Relaxed crystal structures

GaTe (C2/m), relaxed in PBE:
{"group": "C2/m", "cell": {"a": 19.071, "b": 4.143, "c": 11.164, "beta": 109.68}, "sites": [["Ga", "4i", 0.0619, 0, 0.0844], ["Ga", "4i", 0.2653, 0, 0.694], ["Ga", "4i", 0.359, 0, 0.5872], ["Te", "4i", 0.0472, 0, 0.3189], ["Te", "4i", 0.33, 0, 0.3345], ["Te", "4i", 0.352, 0, 0.9405]]}

GaGeTe (R-3m), relaxed in PBE:
{"group": "R-3m", "cell": {"a": 4.119, "c": 38.022}, "sites": [["Ga", "6c", 0, 0, 0.4089], ["Ge", "6c", 0, 0, 0.344], ["Te", "6c", 0, 0, 0.109]]}

InGaTe2 (I4/mcm), relaxed in PBE:
{"group": "I4/mcm", "cell": {"a": 8.561, "c": 6.823}, "sites": [["In", "4a", 0, 0, 0.25], ["Ga", "4b", 0, 0.5, 0.25], ["Te", "8h", 0.1711, 0.6711, 0]]}

Ga2Te3 (Cc), relaxed in PBE:
{"group": "Cc", "cell": {"a": 7.357, "b": 12.916, "c": 7.323, "beta": 108.71}, "sites": [["Ga", "4a", 0.0296, 0.4131, 0.0047], ["Ga", "4a", 0, 0.7486, 0], ["Te", "4a", 0.3618, 0.0765, 0.118], ["Te", "4a", 0.4006, 0.4141, 0.148], ["Te", "4a", 0.3898, 0.7372, 0.1121]]}

Ga5As3Te3 (Cm), relaxed in PBE:
{"group": "Cm", "cell": {"a": 7.162, "b": 12.452, "c": 7.143, "beta": 109.15}, "sites": [["Ga", "4b", 0, 0.3486, 0], ["Ga", "4b", 0.0186, 0.1756, 0.5052], ["Ga", "2a", -0.0086, 0.5, 0.4662], ["As", "2a", 0.3368, 0, 0.1025], ["Te", "4b", 0.3989, 0.3437, 0.1111], ["As", "4b", 0.3883, 0.1622, 0.6252], ["Te", "2a", 0.3895, 0.5, 0.6483]]}

Ga5As3Te3 (P1), relaxed in PBE:
{"group": "P1", "cell": {"a": 5.87, "b": 7.195, "c": 8.259, "alpha": 106.5, "beta": 89.88, "gamma": 65.7}, "sites": [["Ga", "1a", 0.333, 0.333, 0.833], ["Ga", "1a", 0.702, 0.6426, 0.6372], ["Ga", "1a", 0.042, -0.0016, 0.485], ["Ga", "1a", 0.3388, 0.3426, 0.3119], ["Ga", "1a", 0.7264, 0.6365, 0.1567], ["As", "1a", 0.1058, 0.2929, 0.0651], ["As", "1a", 0.1193, 0.3274, 0.5679], ["As", "1a", 0.4447, 0.6593, 0.3987], ["Te", "1a", 0.7963, -0.0019, 0.2148], ["Te", "1a", 0.7943, -0.0077, 0.754], ["Te", "1a", 0.4189, 0.6865, 0.9117]]}

Ga2SiTe (I-42d), relaxed in PBE:
{"group": "I-42d", "cell": {"a": 5.973, "c": 11.962}, "sites": [["Si", "4a", 0, 0, 0], ["Te", "4b", 0, 0, 0.5], ["Ga", "8d", 0.1993, 0.25, 0.125]]}

Ga2GeTe (I-42d), relaxed in PBE:
{"group": "I-42d", "cell": {"a": 6.048, "c": 12.119}, "sites": [["Ge", "4a", 0, 0, 0], ["Te", "4b", 0, 0, 0.5], ["Ga", "8d", 0.2064, 0.25, 0.125]]}

Ga2Te2Se (Cc), relaxed in PBE:
{"group": "Cc", "cell": {"a": 7.111, "b": 12.776, "c": 7.096, "beta": 109.08}, "sites": [["Ga", "4a", 0.027, 0.4097, 0.005], ["Ga", "4a", 0.0138, 0.7503, -0.0109], ["Te", "4a", 0.3583, 0.0806, 0.1071], ["Te", "4a", 0.4102, 0.4159, 0.1427], ["Se", "4a", 0.3933, 0.7461, 0.1113]]}

GaSi2Te (P-3m1), relaxed in PBE:
{"group": "P-3m1", "cell": {"a": 3.978, "c": 15.741}, "sites": [["Si", "2c", 0, 0, 0.0754], ["Si", "2d", "1/3", "2/3", 0.1227], ["Ga", "2d", "1/3", "2/3", 0.2762], ["Te", "2d", "1/3", "2/3", 0.639]]}

Ga2Te5 (I4/m), relaxed in PBE:
{"group": "I4/m", "cell": {"a": 8.216, "c": 6.965}, "sites": [["Ga", "4d", 0, 0.5, 0.25], ["Te", "2a", 0, 0, 0], ["Te", "8h", 0.177, 0.3261, 0]]}

Ga5As3Te3 (P31m), relaxed in PBE:
{"group": "P31m", "cell": {"a": 7.134, "c": 6.87}, "sites": [["Ga", "2b", "1/3", "2/3", 0], ["Ga", "3c", 0.3196, 0, 0.4658], ["As", "1a", 0, 0, 0.3234], ["As", "2b", "1/3", "2/3", 0.3635], ["Te", "3c", 0.3044, 0, 0.8651]]}
